Relaxed structures: Pnma YAlO3(110) on Cmce Bi2TeO6(110)

1 cell of YAlO3(110) on 1 of Bi2TeO6(110), with [001] along [001]; the film is strained by +4.0% and −4.4% in the plane and −0.2% along its normal. The learned potential PET-MAD placed the film on the substrate, for up to three pairs of terminations. DFT then relaxed up to 6 Å on each side of the interface, with the rest of the substrate held and the rest of the film rigid, and the same atoms of each slab alone.

The interface (18 Al, 16 Bi, 102 O, 8 Te and 18 Y atoms), relaxed in r2SCAN+rVV10:
162
Lattice="5.3732 0 0 0 8.6704 0 0 0 53.76" pbc="T T F"
O 2.069 2.258 6.851
Bi 0.202 5.498 7.846
O 2.377 4.639 8.194
O 1.411 7.132 8.327
O 4.197 7.064 8.419
Te 2.682 2.768 8.468
O 4.456 3.376 9.087
Bi 5.365 0.052 9.181
O 3.104 1.069 9.176
Bi 2.726 6.433 9.937
O 1.537 2.81 10.022
O 0.316 5.338 10.133
Te 5.364 3.627 10.895
O 1.328 8.023 10.885
O 4.079 8.047 10.906
O 4.959 1.91 11.479
Bi 2.761 0.972 11.705
O 3.84 4.432 11.814
O 1.137 3.815 12.423
Bi 0.07 7.273 12.601
O 2.293 6.258 12.893
O 1.343 0.172 13.463
O 4.03 0.208 13.451
Te 2.687 4.525 13.457
O 3.08 2.793 14.02
Bi 5.321 1.828 14.334
O 4.03 5.36 14.595
O 1.343 4.52 14.868
Bi 2.635 8.051 15.13
O 0.393 7.087 15.443
O 1.343 1.001 16.012
O 4.03 1.037 16.001
Te 0 5.354 16.006
O 4.98 3.622 16.57
Bi 2.739 2.657 16.883
O 4.03 6.189 17.145
O 1.343 5.349 17.418
Bi 0.052 0.21 17.679
O 2.293 7.916 17.993
O 1.343 1.83 18.562
O 4.03 1.866 18.55
Te 2.687 6.183 18.556
O 3.08 4.451 19.119
Bi 5.321 3.486 19.433
O 4.03 7.018 19.694
O 1.343 6.178 19.968
Bi 2.635 1.039 20.229
O 0.393 0.074 20.542
O 1.343 2.659 21.112
O 4.03 2.695 21.1
Te 0 7.012 21.106
O 4.98 5.28 21.669
Bi 2.698 4.301 21.998
O 3.946 7.783 22.236
O 1.203 7.209 22.618
Bi 0.041 1.898 22.79
O 2.49 0.921 23.34
O 1.274 3.494 23.541
O 4.017 3.521 23.64
Te 2.702 7.794 23.731
O 2.836 5.978 24.151
Bi 0.009 5.124 24.408
O 4.227 7.908 25.059
O 1.515 7.989 25.356
Bi 2.854 2.759 25.483
O 5.243 1.742 25.628
O 1.437 4.36 25.934
O 4.203 4.469 26.192
Te 5.366 0.005 26.411
Bi 2.574 6.02 26.832
O 0.329 7.032 27.429
O 3.978 0.248 27.7
O 1.14 0.929 27.686
Y 0.136 3.103 27.673
O 3.17 2.815 27.76
O 1.411 4.915 28.291
Al 2.758 1.337 28.688
Al 0.015 5.827 28.962
O 3.74 6.472 29.316
O 4.883 4.225 29.657
Y 0.056 8.648 29.703
O 1.445 2.411 29.75
O 2.289 0.03 29.897
O 4.157 1.768 29.922
Y 2.704 4.285 29.973
O 1.011 6.511 30.25
Al 2.708 7.183 30.799
Al 5.362 2.874 30.858
O 4.266 8.052 31.571
Y 2.719 1.297 31.774
O 3.133 5.716 31.822
O 1.141 3.985 31.903
O 0.45 1.5 32.028
O 3.842 3.267 31.993
Y 0.016 5.936 32.188
O 1.589 7.846 32.348
Al 0.013 0.036 33.034
Al 2.685 4.371 33.013
O 3.809 0.918 33.739
Y 5.349 2.824 33.919
O 4.918 7.228 34.018
O 4.232 4.757 34.121
O 1.544 5.485 34.089
O 2.231 3.014 34.194
Y 2.663 7.417 34.292
O 1.123 0.655 34.472
Al 2.686 1.528 35.181
Al 0.001 5.862 35.18
O 4.25 2.401 35.888
Y 2.71 4.309 36.068
O 3.142 0.042 36.167
O 1.142 6.968 36.237
O 0.454 4.496 36.342
O 3.828 6.241 36.272
Y 0.023 0.231 36.44
O 1.563 2.137 36.622
Al 0 3.01 37.33
Al 2.686 7.347 37.329
O 3.809 3.885 38.037
Y 5.349 5.791 38.218
O 4.918 1.525 38.317
O 4.232 7.724 38.419
O 1.544 8.452 38.387
O 2.231 5.982 38.492
Y 2.663 1.714 38.59
O 1.123 3.622 38.77
Al 0.001 0.159 39.478
Al 2.686 4.495 39.48
O 4.25 5.368 40.186
Y 2.71 7.277 40.367
O 1.142 1.265 40.535
O 3.142 3.009 40.466
O 3.828 0.538 40.57
O 0.454 7.464 40.64
Y 0.023 3.198 40.739
O 1.563 5.105 40.92
Al 0 5.992 41.621
Al 2.697 1.664 41.7
O 3.812 6.9 42.353
Y 5.35 0.104 42.466
O 1.529 2.821 42.596
O 4.921 4.545 42.64
O 4.313 2.033 42.653
Y 2.662 4.683 42.847
O 2.215 0.35 42.938
O 1.121 6.644 43.037
Al 0.066 3.117 43.714
Al 2.616 7.478 43.833
O 4.177 8.323 44.577
O 3.074 5.933 44.708
O 3.905 3.411 44.792
O 1.15 4.293 44.837
O 0.618 1.771 44.872
Y 5.292 6.104 44.917
Y 2.814 1.54 45.124
O 1.383 7.933 45.43
Al 0.021 0.326 45.678
Al 2.912 4.516 45.87
Y 0.094 3.173 46.736
O 4.434 5.073 46.741
O 4.43 1.181 46.828
O 2.248 3.19 46.877

The strained slab of Pnma YAlO3(110) alone (18 Al, 54 O and 18 Y atoms), relaxed in r2SCAN+rVV10:
90
Lattice="5.3732 0 0 0 8.6704 0 0 0 33.6" pbc="T T F"
O 2.293 2.889 7.273
O 4.489 4.88 7.309
O 4.479 1 7.397
Y 0.135 2.894 7.382
Al 2.962 1.555 8.267
Al 0.066 5.738 8.457
O 1.427 6.796 8.705
Y 2.858 4.526 9.009
Y 5.341 8.627 9.216
O 1.205 1.771 9.298
O 3.954 2.654 9.345
O 0.664 4.299 9.274
O 3.119 0.131 9.418
O 4.222 6.418 9.549
Al 2.665 7.259 10.298
Al 0.115 2.946 10.414
O 1.173 8.089 11.091
O 2.271 5.717 11.192
Y 2.715 1.386 11.287
O 4.974 1.512 11.481
O 1.574 3.248 11.532
O 4.354 4.027 11.473
Y 0.033 5.952 11.66
O 3.868 7.837 11.77
Al 2.746 4.403 12.433
Al 0.049 0.069 12.51
O 1.612 0.959 13.209
Y 0.072 2.865 13.389
O 0.504 7.269 13.489
O 1.19 4.799 13.591
O 3.878 5.526 13.559
O 3.19 3.056 13.664
Y 2.759 7.459 13.762
O 4.299 0.696 13.942
Al 0.048 5.903 14.65
Al 2.736 1.569 14.652
O 1.171 2.442 15.358
Y 2.711 4.351 15.539
O 2.28 0.083 15.638
O 1.593 6.282 15.742
O 4.279 7.01 15.707
O 4.967 4.538 15.812
Y 0.025 0.272 15.91
O 3.859 2.179 16.092
Al 0.048 3.052 16.8
Al 2.736 7.388 16.799
O 1.612 3.927 17.508
Y 0.072 5.833 17.688
O 0.504 1.566 17.787
O 1.19 7.766 17.889
O 3.878 8.494 17.857
O 3.19 6.023 17.963
Y 2.759 1.756 18.061
O 4.299 3.664 18.24
Al 0.048 0.2 18.948
Al 2.736 4.537 18.95
O 1.171 5.41 19.656
Y 2.711 7.318 19.837
O 2.28 3.051 19.936
O 1.593 0.579 20.04
O 4.279 1.307 20.005
O 4.967 7.505 20.111
Y 0.025 3.24 20.209
O 3.859 5.146 20.39
Al 0.049 6.033 21.091
Al 2.725 1.706 21.171
O 1.61 6.941 21.823
Y 0.072 0.145 21.937
O 1.109 2.075 22.123
O 3.892 2.863 22.066
O 0.501 4.587 22.11
Y 2.759 4.724 22.317
O 3.206 0.391 22.408
O 4.3 6.686 22.507
Al 5.356 3.159 23.184
Al 2.806 7.52 23.303
O 1.244 8.365 24.047
O 2.348 5.975 24.178
O 4.803 1.812 24.342
O 1.517 3.453 24.262
O 4.271 4.335 24.308
Y 0.13 6.146 24.387
Y 2.607 1.582 24.595
O 4.039 7.974 24.901
Al 0.028 0.367 25.148
Al 2.51 4.558 25.34
Y 5.327 3.215 26.206
O 0.988 5.115 26.211
O 0.992 1.222 26.298
O 3.173 3.231 26.348

The interface (18 Al, 16 Bi, 102 O, 8 Te and 18 Y atoms), relaxed in r2SCAN+rVV10:
162
Lattice="5.3732 0 0 0 8.6704 0 0 0 53.76" pbc="T T F"
O 3.793 2.498 6.958
O 2.167 4.553 7.806
Bi 0.046 5.441 7.77
O 1.271 7.091 8.203
O 4.05 7.051 8.31
Te 2.697 2.815 8.373
Bi 5.258 0.024 9.055
O 2.835 1.089 9.12
O 0.895 2.756 9.326
O 3.68 3.693 9.748
Bi 2.614 6.435 9.84
O 0.282 5.318 9.992
Te 5.331 3.627 10.825
O 1.255 8.027 10.767
O 3.987 8.032 10.804
O 4.993 1.924 11.505
Bi 2.712 0.974 11.629
O 1.556 3.71 11.947
O 4.268 4.586 12.115
Bi 0.028 7.266 12.505
O 2.293 6.258 12.799
O 1.343 0.172 13.368
O 4.03 0.208 13.356
Te 2.687 4.525 13.362
O 3.08 2.793 13.925
Bi 5.321 1.828 14.239
O 4.03 5.36 14.5
O 1.343 4.52 14.773
Bi 2.635 8.051 15.035
O 0.393 7.087 15.348
O 1.343 1.001 15.918
O 4.03 1.037 15.906
Te 0 5.354 15.912
O 4.98 3.622 16.475
Bi 2.739 2.657 16.788
O 4.03 6.189 17.05
O 1.343 5.349 17.323
Bi 0.052 0.21 17.584
O 2.293 7.916 17.898
O 1.343 1.83 18.467
O 4.03 1.866 18.455
Te 2.687 6.183 18.461
O 3.08 4.451 19.024
Bi 5.321 3.486 19.338
O 4.03 7.018 19.599
O 1.343 6.178 19.873
Bi 2.635 1.039 20.134
O 0.393 0.074 20.447
O 1.343 2.659 21.017
O 4.03 2.695 21.005
Te 0 7.012 21.011
O 4.98 5.28 21.574
Bi 2.736 4.3 21.893
O 4.132 7.832 22.315
O 1.421 7.043 22.367
Bi 0.014 1.901 22.697
O 2.38 0.908 23.136
O 4.047 3.502 23.443
O 1.313 3.507 23.552
Te 2.676 7.825 23.639
O 2.967 6.055 24.162
Bi 5.355 5.115 24.313
O 1.165 7.787 25
O 3.838 8.401 25.166
Bi 2.55 2.744 25.373
O 0.273 1.765 25.544
O 4.034 4.324 25.86
O 1.261 4.498 26.091
Te 0.051 0.029 26.298
Bi 2.833 6.015 26.705
O 5.056 7.036 27.242
O 1.435 0.236 27.605
O 4.297 0.958 27.586
O 2.249 2.816 27.649
Y 5.287 3.123 27.57
O 3.996 4.935 28.189
Al 2.659 1.343 28.576
Al 0.016 5.846 28.852
O 1.654 6.503 29.199
O 0.53 4.247 29.549
Y 5.361 0.006 29.605
O 3.972 2.428 29.649
O 3.126 0.048 29.79
O 1.262 1.792 29.817
Y 2.708 4.296 29.864
O 4.398 6.537 30.136
Al 2.701 7.202 30.686
Al 0.052 2.896 30.753
O 1.152 8.073 31.466
Y 2.698 1.317 31.666
O 2.281 5.734 31.707
O 4.275 4.006 31.796
O 4.968 1.518 31.92
O 1.573 3.287 31.887
Y 0.024 5.958 32.078
O 3.828 7.865 32.239
Al 0.03 0.057 32.928
Al 2.73 4.393 32.905
O 1.607 0.939 33.631
Y 0.067 2.845 33.811
O 0.499 7.249 33.91
O 1.184 4.778 34.013
O 3.872 5.506 33.981
O 3.185 3.036 34.086
Y 2.753 7.438 34.184
O 4.293 0.676 34.364
Al 2.73 1.549 35.073
Al 0.043 5.883 35.072
O 1.166 2.422 35.78
Y 2.706 4.33 35.96
O 2.274 0.063 36.059
O 4.274 6.989 36.129
O 4.962 4.518 36.234
O 1.588 6.262 36.163
Y 0.02 0.252 36.332
O 3.854 2.159 36.513
Al 0.043 3.031 37.222
Al 2.731 7.368 37.221
O 1.607 3.906 37.929
Y 0.067 5.812 38.109
O 0.499 1.546 38.209
O 1.184 7.746 38.311
O 3.872 8.473 38.279
O 3.185 6.003 38.384
Y 2.753 1.735 38.482
O 4.293 3.643 38.662
Al 0.043 0.18 39.37
Al 2.73 4.516 39.371
O 1.166 5.389 40.078
Y 2.706 7.298 40.259
O 4.274 1.287 40.427
O 2.274 3.03 40.358
O 1.588 0.559 40.462
O 4.962 7.485 40.532
Y 0.02 3.219 40.63
O 3.854 5.126 40.812
Al 0.043 6.013 41.512
Al 2.719 1.685 41.592
O 1.605 6.921 42.245
Y 0.066 0.125 42.358
O 1.103 2.054 42.545
O 3.887 2.842 42.488
O 0.495 4.566 42.532
Y 2.754 4.704 42.739
O 3.201 0.371 42.83
O 4.295 6.665 42.928
Al 5.35 3.138 43.606
Al 2.8 7.5 43.725
O 1.239 8.344 44.469
O 2.343 5.954 44.6
O 1.512 3.432 44.684
O 4.266 4.314 44.729
O 4.798 1.792 44.763
Y 0.124 6.125 44.809
Y 2.602 1.562 45.016
O 4.033 7.954 45.322
Al 0.022 0.347 45.57
Al 2.505 4.538 45.761
Y 5.322 3.194 46.628
O 0.982 5.094 46.633
O 0.987 1.202 46.719
O 3.168 3.211 46.769

The interface (18 Al, 16 Bi, 102 O, 8 Te and 18 Y atoms), relaxed in r2SCAN+rVV10:
162
Lattice="5.3732 0 0 0 8.6704 0 0 0 53.76" pbc="T T F"
O 3.793 2.498 6.66
O 2.167 4.553 7.508
Bi 0.046 5.441 7.472
O 1.271 7.091 7.906
O 4.05 7.051 8.012
Te 2.697 2.815 8.075
Bi 5.258 0.024 8.757
O 2.835 1.089 8.822
O 0.895 2.756 9.028
O 3.68 3.693 9.45
Bi 2.614 6.435 9.542
O 0.282 5.318 9.694
Te 5.331 3.627 10.527
O 1.255 8.027 10.469
O 3.987 8.032 10.506
O 4.993 1.924 11.207
Bi 2.712 0.974 11.331
O 1.556 3.71 11.649
O 4.268 4.586 11.818
Bi 0.028 7.266 12.207
O 2.293 6.258 12.501
O 1.343 0.172 13.07
O 4.03 0.208 13.058
Te 2.687 4.525 13.064
O 3.08 2.793 13.627
Bi 5.321 1.828 13.941
O 4.03 5.36 14.202
O 1.343 4.52 14.475
Bi 2.635 8.051 14.737
O 0.393 7.087 15.05
O 1.343 1.001 15.62
O 4.03 1.037 15.608
Te 0 5.354 15.614
O 4.98 3.622 16.177
Bi 2.739 2.657 16.491
O 4.03 6.189 16.752
O 1.343 5.349 17.025
Bi 0.052 0.21 17.286
O 2.293 7.916 17.6
O 1.343 1.83 18.169
O 4.03 1.866 18.157
Te 2.687 6.183 18.163
O 3.08 4.451 18.727
Bi 5.321 3.486 19.04
O 4.03 7.018 19.302
O 1.343 6.178 19.575
Bi 2.635 1.039 19.836
O 0.393 0.074 20.15
O 1.343 2.659 20.719
O 4.03 2.695 20.707
Te 0 7.012 20.713
O 4.98 5.28 21.276
Bi 2.686 4.298 21.589
O 1.471 6.995 22.032
O 4.173 7.832 22.035
Bi 0.053 1.909 22.394
O 2.302 0.925 22.609
O 1.296 3.51 23.194
O 3.978 3.55 23.294
Te 2.662 7.897 23.275
O 2.982 6.179 23.961
Bi 5.246 5.176 24.122
O 1.137 7.891 24.512
O 3.792 0.125 24.628
Bi 2.669 2.768 24.999
O 0.33 1.756 25.329
O 1.331 4.391 25.574
Te 5.334 8.643 25.868
O 4.007 4.376 25.955
O 4.861 6.878 26.283
Bi 2.47 6.096 26.436
Y 0.185 3.131 27.228
O 1.366 8.476 27.209
O 4.466 0.761 27.428
O 2.373 2.708 27.596
O 1.295 5.009 28.027
Al 0.227 8.453 28.677
Al 2.717 4.084 28.78
Y 2.938 1.258 29.238
O 4.412 3.26 29.163
O 3.388 5.567 29.495
O 4.112 8.054 29.648
O 0.706 1.181 29.666
O 1.282 7.372 29.675
Y 0.183 5.435 29.915
O 1.71 3.482 30.112
Al 2.879 6.953 30.595
Al 0.176 2.591 30.716
O 3.97 1.719 31.323
Y 0.186 8.477 31.614
O 5.076 4.053 31.715
O 1.727 5.822 31.751
O 4.418 6.537 31.789
O 2.44 8.277 31.85
Y 2.843 3.894 32.009
O 1.275 1.951 32.163
Al 2.869 1.095 32.817
Al 0.18 5.436 32.857
O 4.431 0.222 33.554
Y 2.891 6.987 33.734
O 3.323 2.583 33.834
O 1.323 4.326 33.904
O 4.009 5.054 33.936
O 0.636 6.796 34.009
Y 0.205 2.393 34.107
O 1.744 0.486 34.287
Al 2.867 3.949 34.995
Al 0.181 8.283 34.996
O 3.99 7.41 35.703
Y 0.157 5.502 35.884
O 5.099 1.099 35.983
O 1.725 2.842 36.052
O 4.412 3.57 36.087
O 2.413 5.314 36.157
Y 2.844 0.91 36.255
O 1.305 7.673 36.437
Al 0.182 2.464 37.145
Al 2.868 6.801 37.145
O 4.431 5.925 37.853
Y 2.891 4.02 38.033
O 3.323 8.286 38.132
O 1.323 1.358 38.202
O 4.009 2.086 38.234
O 0.636 3.829 38.308
Y 0.205 8.096 38.406
O 1.744 6.189 38.585
Al 2.867 0.982 39.293
Al 0.181 5.316 39.295
O 3.99 4.443 40.001
Y 0.157 2.534 40.182
O 5.099 6.802 40.281
O 4.412 0.603 40.385
O 1.725 8.545 40.35
O 2.413 2.347 40.456
Y 2.844 6.613 40.554
O 1.305 4.706 40.735
Al 2.867 3.832 41.446
Al 0.183 8.162 41.462
O 4.435 2.98 42.109
Y 2.875 1.002 42.296
O 3.309 5.308 42.482
O 1.354 7.073 42.502
O 0.643 0.878 42.569
Y 0.184 5.182 42.645
O 4.033 7.761 42.557
O 1.714 3.221 42.851
Al 0.166 2.357 43.519
Al 2.887 6.698 43.736
O 3.983 1.51 44.168
Y 0.199 8.292 44.513
O 5.042 3.816 44.555
O 1.696 5.552 44.665
O 4.479 6.311 44.73
Y 2.804 3.619 44.757
O 2.395 8.126 44.783
O 1.261 1.787 45.03
Al 3.107 0.849 45.635
Al 0.201 5.221 45.572
O 4.643 0.242 46.391
O 3.185 2.41 46.589
Y 0.015 2.361 46.79
O 0.374 4.445 47.066

The strained slab of Pnma YAlO3(110) alone (18 Al, 54 O and 18 Y atoms), relaxed in r2SCAN+rVV10:
90
Lattice="5.3732 0 0 0 8.6704 0 0 0 33.6" pbc="T T F"
O 5.338 0.525 6.891
Y 0.342 2.598 7.142
O 2.544 2.526 7.356
O 1.104 4.697 7.562
Al 2.635 4.086 8.314
Al 0.161 8.404 8.371
O 4.465 3.166 8.909
Y 2.928 1.321 9.183
O 3.339 5.486 9.165
O 1.267 7.315 9.202
O 4.048 8.06 9.286
O 0.689 1.135 9.389
Y 0.162 5.326 9.428
O 1.748 3.433 9.774
Al 2.847 6.917 10.206
Al 0.196 2.588 10.428
O 4.024 1.721 11.087
Y 0.176 8.428 11.3
O 5.093 4.063 11.378
O 1.689 5.859 11.377
O 4.37 6.535 11.445
O 2.428 8.31 11.454
Y 2.861 3.951 11.647
O 1.306 1.965 11.832
Al 2.867 1.115 12.497
Al 0.177 5.45 12.486
O 4.43 0.238 13.208
Y 2.891 7.003 13.388
O 3.322 2.599 13.487
O 1.323 4.342 13.558
O 4.008 5.07 13.59
O 0.635 6.812 13.663
Y 0.204 2.41 13.761
O 1.744 0.502 13.941
Al 2.866 3.965 14.649
Al 0.181 8.299 14.65
O 3.99 7.426 15.357
Y 0.156 5.518 15.537
O 5.098 1.115 15.636
O 1.724 2.858 15.706
O 4.412 3.586 15.741
O 2.412 5.33 15.811
Y 2.843 0.926 15.909
O 1.304 7.689 16.091
Al 0.181 2.48 16.798
Al 2.867 6.817 16.799
O 4.43 5.941 17.506
Y 2.891 4.036 17.687
O 3.322 8.302 17.786
O 1.323 1.375 17.856
O 4.008 2.102 17.888
O 0.635 3.845 17.961
Y 0.204 8.113 18.059
O 1.744 6.205 18.239
Al 2.866 0.998 18.947
Al 0.181 5.332 18.949
O 3.99 4.459 19.655
Y 0.156 2.55 19.836
O 5.098 6.818 19.935
O 4.412 0.619 20.039
O 1.724 8.561 20.004
O 2.412 2.363 20.109
Y 2.843 6.629 20.208
O 1.304 4.722 20.389
Al 2.866 3.848 21.1
Al 0.182 8.178 21.116
O 4.434 2.996 21.763
Y 2.874 1.018 21.95
O 3.308 5.324 22.136
O 0.642 0.894 22.222
O 1.353 7.089 22.156
O 4.032 7.777 22.211
Y 0.184 5.198 22.299
O 1.714 3.237 22.505
Al 0.165 2.373 23.173
Al 2.887 6.714 23.39
O 3.982 1.526 23.822
O 5.042 3.832 24.209
Y 0.199 8.308 24.167
O 1.696 5.568 24.319
Y 2.803 3.635 24.411
O 4.479 6.327 24.383
O 2.394 8.142 24.436
O 1.261 1.803 24.684
Al 0.201 5.237 25.226
Al 3.107 0.866 25.289
O 4.642 0.258 26.045
O 3.184 2.426 26.242
Y 0.015 2.377 26.444
O 0.373 4.461 26.72
